Relaxed structures: I4/mmm Ba4Sb2O(001) on Fm-3m LiI(100)

5 cells of Ba4Sb2O(001) on 8 of LiI(100), with [120] along [001]; the film is strained by +1.7% and +1.7% in the plane and −0.9% along its normal. The learned potential PET-MAD placed the film on the substrate, for up to three pairs of terminations. DFT then relaxed up to 6 Å on each side of the interface, with the rest of the substrate held and the rest of the film rigid, and the same atoms of each slab alone.

The interface (60 Ba, 56 I, 56 Li, 15 O and 30 Sb atoms), relaxed in r2SCAN+rVV10:
217
Lattice="8.443 8.443 0 -8.443 8.443 0 0 0 60.48" pbc="T T F"
I -2.106 2.107 7.47
I -6.327 6.328 7.47
I -2.106 6.328 7.47
I 2.116 6.328 7.47
I -6.327 10.55 7.47
I -2.106 10.55 7.47
I 2.116 10.55 7.47
I -2.106 14.771 7.47
Li -4.216 4.223 7.736
Li 0.005 4.223 7.736
Li -8.438 8.444 7.736
Li -4.216 8.444 7.736
Li 0.005 8.444 7.736
Li 4.227 8.444 7.736
Li -4.216 12.666 7.736
Li 0.005 12.666 7.736
Li -2.097 2.118 10.399
Li -6.319 6.339 10.399
Li -2.097 6.339 10.399
Li 2.124 6.339 10.399
Li -6.319 10.561 10.399
Li -2.097 10.561 10.399
Li 2.124 10.561 10.399
Li -2.097 14.782 10.399
I -4.218 4.219 10.53
I 0.003 4.219 10.53
I -8.44 8.441 10.53
I -4.218 8.441 10.53
I 0.003 8.441 10.53
I 4.225 8.441 10.53
I -4.218 12.662 10.53
I 0.003 12.662 10.53
Li 0 0 13.449
I -2.111 2.111 13.449
I 2.111 2.111 13.449
Li -4.222 4.221 13.449
Li 0 4.221 13.449
Li 4.221 4.221 13.449
I -6.332 6.332 13.449
I -2.111 6.332 13.449
I 2.111 6.332 13.449
I 6.332 6.332 13.449
Li -4.221 8.443 13.449
Li 0 8.443 13.449
Li 4.221 8.443 13.449
I -2.111 10.554 13.449
I 2.111 10.554 13.449
Li 0 12.665 13.449
I 0 0 16.434
Li -2.111 2.111 16.434
Li 2.111 2.111 16.434
I -4.222 4.221 16.434
I 0 4.221 16.434
I 4.221 4.221 16.434
Li -6.332 6.332 16.434
Li -2.111 6.332 16.434
Li 2.111 6.332 16.434
Li 6.332 6.332 16.434
I -4.221 8.443 16.434
I 0 8.443 16.434
I 4.221 8.443 16.434
Li -2.111 10.554 16.434
Li 2.111 10.554 16.434
I 0 12.665 16.434
Li 0 0 19.419
I -2.111 2.111 19.419
I 2.111 2.111 19.419
Li -4.222 4.221 19.419
Li 0 4.221 19.419
Li 4.221 4.221 19.419
I -6.332 6.332 19.419
I -2.111 6.332 19.419
I 2.111 6.332 19.419
I 6.332 6.332 19.419
Li -4.221 8.443 19.419
Li 0 8.443 19.419
Li 4.221 8.443 19.419
I -2.111 10.554 19.419
I 2.111 10.554 19.419
Li 0 12.665 19.419
I 0.016 4.263 22.295
I 4.198 12.636 22.306
Li -2.025 2.096 22.384
I 4.218 4.267 22.416
Li 2.172 6.345 22.444
Li -2.221 6.387 22.372
I -8.422 8.427 22.424
I -4.266 8.466 22.427
I 4.224 8.467 22.428
Li 2.02 10.537 22.421
I 0 12.638 22.401
Li 2.192 2.219 22.523
I -0.03 8.425 22.452
Li -2.133 10.671 22.506
Li -2.099 14.678 22.466
Li 2.019 14.688 22.466
Li -0.241 4.531 24.959
Li 4.27 12.489 25.001
Li -4.585 8.333 25.247
Li -8.164 8.578 25.23
Li 4.627 8.751 25.22
Li -0.406 8.235 25.304
I -1.838 2.265 25.378
I -2.45 6.28 25.409
I 6.2 6.486 25.53
I -1.963 10.528 25.532
I -6.226 10.639 25.527
I 1.745 6.381 25.613
I 2.399 10.456 25.576
I 1.966 14.635 25.552
Li 3.999 5.093 26.699
Li 0.27 11.976 26.679
Ba 0.471 3.389 28.8
Ba -4.639 5.258 28.82
Ba 2.129 8.532 28.825
Ba -2.963 10.196 28.911
Ba -1.22 15.321 28.917
Sb 3.844 5.117 29.411
Sb -1.215 6.891 29.424
Sb -6.321 8.54 29.442
Sb 5.492 10.197 29.429
Sb 0.412 11.957 29.405
O 0.45 3.47 31.506
O -4.629 5.175 31.48
O 2.134 8.543 31.512
O -2.934 10.229 31.612
O -1.25 15.292 31.609
Ba -2.085 4.321 31.737
Ba -0.419 0.956 31.825
Ba 1.275 5.997 31.776
Ba -3.762 7.689 31.822
Ba 4.653 7.706 31.813
Ba -0.387 9.38 31.813
Ba -5.483 11.053 31.835
Ba 2.989 11.085 31.762
Ba -2.091 12.759 31.848
Ba 1.296 14.47 31.83
Sb 3.821 5.164 34.386
Sb -1.245 6.853 34.386
Sb -6.311 8.541 34.386
Sb 5.509 10.23 34.386
Sb 0.444 11.918 34.386
Ba 0.441 3.475 34.979
Ba -4.625 5.164 34.979
Ba 2.13 8.541 34.979
Ba -2.936 10.23 34.979
Ba -1.247 15.296 34.979
Ba 3.817 5.164 37.876
Ba -1.249 6.852 37.876
Ba -6.315 8.541 37.876
Ba 5.505 10.23 37.876
Ba 0.44 11.918 37.876
Sb 0.441 3.471 38.47
Sb -4.625 5.159 38.47
Sb 2.13 8.537 38.47
Sb -2.936 10.225 38.47
Sb -1.247 15.291 38.47
Ba -0.405 0.941 40.947
Ba -2.092 4.319 40.945
O 3.816 5.163 40.945
Ba 1.283 6.007 40.947
O -1.249 6.852 40.945
Ba -3.782 7.696 40.947
Ba 4.662 7.696 40.945
O -6.315 8.54 40.945
Ba -0.403 9.384 40.945
O 5.505 10.229 40.945
Ba -5.469 11.073 40.945
Ba 2.972 11.073 40.947
O 0.439 11.918 40.945
Ba -2.094 12.761 40.947
Ba 1.285 14.45 40.945
Sb 0.444 3.475 43.423
Sb -4.622 5.164 43.423
Sb 2.132 8.541 43.423
Sb -2.934 10.23 43.423
Sb -1.245 15.296 43.423
Ba 3.818 5.164 44.016
Ba -1.247 6.853 44.016
Ba -6.313 8.541 44.016
Ba 5.507 10.23 44.016
Ba 0.441 11.918 44.016
Ba 0.44 3.475 46.913
Ba -4.626 5.164 46.913
Ba 2.128 8.541 46.913
Ba -2.938 10.23 46.913
Ba -1.249 15.295 46.913
Sb 3.818 5.159 47.506
Sb -1.247 6.848 47.506
Sb -6.313 8.537 47.506
Sb 5.507 10.225 47.506
Sb 0.441 11.914 47.506
Ba -0.405 0.942 50.105
Ba -2.091 4.322 50.109
Ba 1.283 6.008 50.105
Ba -3.783 7.696 50.105
Ba 4.663 7.699 50.109
Ba -0.403 9.388 50.109
Ba -5.468 11.077 50.109
Ba 2.972 11.073 50.105
Ba -2.094 12.762 50.105
Ba 1.286 14.454 50.109
O 0.445 3.479 50.426
O -4.621 5.167 50.426
O 2.133 8.545 50.426
O -2.933 10.233 50.426
O -1.244 15.299 50.426
Sb 3.821 5.165 52.489
Sb -1.245 6.853 52.489
Sb -6.31 8.542 52.489
Sb 5.51 10.23 52.489
Sb 0.444 11.919 52.489
Ba 0.445 3.476 53.04
Ba -4.621 5.164 53.04
Ba 2.134 8.541 53.04
Ba -2.932 10.23 53.04
Ba -1.244 15.296 53.04

The strained slab of I4/mmm Ba4Sb2O(001) alone (60 Ba, 15 O and 30 Sb atoms), relaxed in r2SCAN+rVV10:
105
Lattice="8.443 8.443 0 -8.443 8.443 0 0 0 38.4" pbc="T T F"
Ba 0.432 3.5 7.133
Ba -4.628 5.179 7.13
Ba 2.118 8.56 7.131
Ba -2.947 10.256 7.13
Ba -1.255 15.323 7.13
Sb 3.809 5.187 7.642
Sb -1.255 6.873 7.642
Sb -6.323 8.565 7.642
Sb 5.498 10.254 7.643
Sb 0.432 11.94 7.642
O 0.433 3.499 9.747
O -4.632 5.186 9.74
O 2.121 8.564 9.743
O -2.945 10.253 9.74
O -1.255 15.319 9.741
Ba -0.412 0.965 10.043
Ba -2.102 4.342 10.042
Ba 1.276 6.031 10.045
Ba -3.792 7.718 10.035
Ba 4.653 7.722 10.037
Ba -0.417 9.408 10.037
Ba -5.478 11.098 10.04
Ba 2.96 11.095 10.042
Ba -2.101 12.787 10.039
Ba 1.276 14.474 10.035
Sb 3.81 5.185 12.644
Sb -1.256 6.874 12.644
Sb -6.322 8.562 12.644
Sb 5.498 10.251 12.644
Sb 0.432 11.94 12.644
Ba 0.43 3.497 13.237
Ba -4.636 5.185 13.237
Ba 2.119 8.562 13.237
Ba -2.947 10.251 13.237
Ba -1.259 15.317 13.237
Ba 3.805 5.185 16.134
Ba -1.26 6.873 16.134
Ba -6.326 8.562 16.134
Ba 5.494 10.251 16.134
Ba 0.428 11.939 16.134
Sb 0.43 3.492 16.727
Sb -4.636 5.18 16.727
Sb 2.119 8.558 16.727
Sb -2.947 10.246 16.727
Sb -1.259 15.312 16.727
Ba -0.416 0.962 19.204
Ba -2.103 4.34 19.203
O 3.805 5.184 19.202
Ba 1.272 6.028 19.204
O -1.261 6.873 19.202
Ba -3.794 7.717 19.204
Ba 4.651 7.717 19.203
O -6.327 8.562 19.202
Ba -0.415 9.405 19.203
O 5.494 10.25 19.202
Ba -5.481 11.094 19.203
Ba 2.961 11.094 19.204
O 0.428 11.939 19.202
Ba -2.105 12.783 19.204
Ba 1.274 14.471 19.203
Sb 0.432 3.497 21.68
Sb -4.633 5.185 21.68
Sb 2.121 8.562 21.68
Sb -2.945 10.251 21.68
Sb -1.256 15.317 21.68
Ba 3.807 5.185 22.274
Ba -1.259 6.874 22.274
Ba -6.324 8.562 22.274
Ba 5.496 10.251 22.274
Ba 0.43 11.94 22.274
Ba 0.428 3.496 25.171
Ba -4.638 5.185 25.171
Ba 2.117 8.562 25.171
Ba -2.949 10.251 25.171
Ba -1.26 15.316 25.171
Sb 3.807 5.18 25.764
Sb -1.259 6.869 25.764
Sb -6.325 8.558 25.764
Sb 5.496 10.246 25.764
Sb 0.43 11.935 25.764
Ba -0.417 0.963 28.362
Ba -2.103 4.343 28.366
Ba 1.272 6.029 28.362
Ba -3.794 7.717 28.362
Ba 4.652 7.721 28.366
Ba -0.414 9.409 28.366
Ba -5.48 11.098 28.366
Ba 2.961 11.095 28.362
Ba -2.105 12.783 28.362
Ba 1.275 14.475 28.366
O 0.433 3.5 28.683
O -4.633 5.189 28.683
O 2.122 8.566 28.683
O -2.944 10.254 28.683
O -1.255 15.32 28.683
Sb 3.81 5.186 30.746
Sb -1.256 6.874 30.746
Sb -6.322 8.563 30.746
Sb 5.499 10.252 30.746
Sb 0.433 11.94 30.746
Ba 0.434 3.497 31.298
Ba -4.632 5.185 31.298
Ba 2.122 8.563 31.298
Ba -2.944 10.251 31.298
Ba -1.255 15.317 31.298
